Relaxed crystal structures

Li2MgGeTe4 (Pmn21), relaxed in r2SCAN:
{"group": "Pmn2_1", "cell": {"a": 8.788, "b": 7.804, "c": 7.307}, "sites": [["Li", "4b", 0.2439, 0.3245, 0], ["Mg", "2a", 0, 0.1482, 0.4902], ["Ge", "2a", 0, 0.8298, -0.0031], ["Te", "4b", 0.2379, 0.6642, 0.8783], ["Te", "2a", 0, 0.1414, 0.8762], ["Te", "2a", 0, 0.8157, 0.3528]]}

K2BaGeTe4 (P-421c), relaxed in r2SCAN:
{"group": "P-42_1c", "cell": {"a": 8.445, "c": 8.4}, "sites": [["Ge", "2a", 0, 0, 0], ["Ba", "2b", 0, 0, 0.5], ["K", "4d", 0, 0.5, 0.0537], ["Te", "8e", 0.1949, 0.1657, 0.1779]]}

Mg3Al2Ge3P8 (P-4), relaxed in r2SCAN:
{"group": "P-4", "cell": {"a": 5.664, "c": 10.774}, "sites": [["Al", "1a", 0, 0, 0], ["Al", "1c", 0.5, 0.5, 0], ["Ge", "1b", 0, 0, 0.5], ["Mg", "1d", 0.5, 0.5, 0.5], ["Mg", "2g", 0, 0.5, 0.2471], ["Ge", "2g", 0, 0.5, 0.7514], ["P", "4h", 0.2678, 0.238, 0.1201], ["P", "4h", 0.2526, 0.7747, 0.3747]]}

NaGe2SiP3 (Pmc21), relaxed in r2SCAN:
{"group": "Pmc2_1", "cell": {"a": 3.592, "b": 8.405, "c": 10.242}, "sites": [["Na", "2b", 0.5, 0.361, 0.106], ["Si", "2a", 0, 0.8171, 0.0171], ["Ge", "2b", 0.5, -0.0073, 0.252], ["Ge", "2b", 0.5, 0.6999, 0.3156], ["P", "2a", 0, 0.0592, 0.111], ["P", "2a", 0, 0.6293, 0.1723], ["P", "2b", 0.5, 0.7774, 0.8854]]}

LiGe2SiP3 (Pmc21), relaxed in r2SCAN:
{"group": "Pmc2_1", "cell": {"a": 3.581, "b": 7.972, "c": 9.86}, "sites": [["Li", "2b", 0.5, 0.3591, 0.13], ["Si", "2a", 0, 0.799, 0.0342], ["Ge", "2b", 0.5, 0.9917, 0.2699], ["Ge", "2b", 0.5, 0.6845, 0.3467], ["P", "2a", 0, 0.0589, 0.1221], ["P", "2a", 0, 0.6038, 0.1975], ["P", "2b", 0.5, 0.7576, 0.8973]]}

KLiGe4Si2P6 (Pm), relaxed in r2SCAN:
{"group": "Pm", "cell": {"a": 8.566, "b": 3.604, "c": 10.553, "beta": 82.3}, "sites": [["K", "1b", 0.365, 0.5, 0.106], ["Li", "1a", 0.6072, 0, 0.5811], ["Si", "1a", 0.7976, 0, 0.0809], ["Si", "1a", 0.1311, 0, 0.543], ["Ge", "1b", 0.9653, 0.5, 0.2922], ["Ge", "1b", 0.9555, 0.5, 0.789], ["Ge", "1b", 0.6763, 0.5, 0.3768], ["Ge", "1b", 0.2449, 0.5, 0.818], ["P", "1a", 0.0344, 0, 0.15], ["P", "1a", 0.8891, 0, 0.6612], ["P", "1a", 0.6058, 0, 0.2492], ["P", "1a", 0.3165, 0, 0.6733], ["P", "1b", 0.7472, 0.5, 0.9606], ["P", "1b", 0.1773, 0.5, 0.4123]]}

RbGe2SiP3 (Pmc21), relaxed in HSEsol:
{"group": "Pmc2_1", "cell": {"a": 3.589, "b": 9.471, "c": 10.502}, "sites": [["Rb", "2b", 0.5, 0.3827, 0.115], ["Si", "2a", 0, 0.8506, 0.0196], ["Ge", "2b", 0.5, 0.9983, 0.2485], ["Ge", "2b", 0.5, 0.7412, 0.3046], ["P", "2a", 0, 0.0625, 0.1149], ["P", "2a", 0, 0.6811, 0.1661], ["P", "2b", 0.5, 0.8122, 0.8926]]}

KGe2SiP3 (Pmc21), relaxed in r2SCAN:
{"group": "Pmc2_1", "cell": {"a": 3.618, "b": 9.197, "c": 10.539}, "sites": [["K", "2b", 0.5, 0.375, 0.112], ["Si", "2a", 0, 0.8419, 0.0189], ["Ge", "2b", 0.5, 0.9961, 0.25], ["Ge", "2b", 0.5, 0.7278, 0.3051], ["P", "2a", 0, 0.0606, 0.1153], ["P", "2a", 0, 0.6667, 0.166], ["P", "2b", 0.5, 0.8042, 0.8918]]}
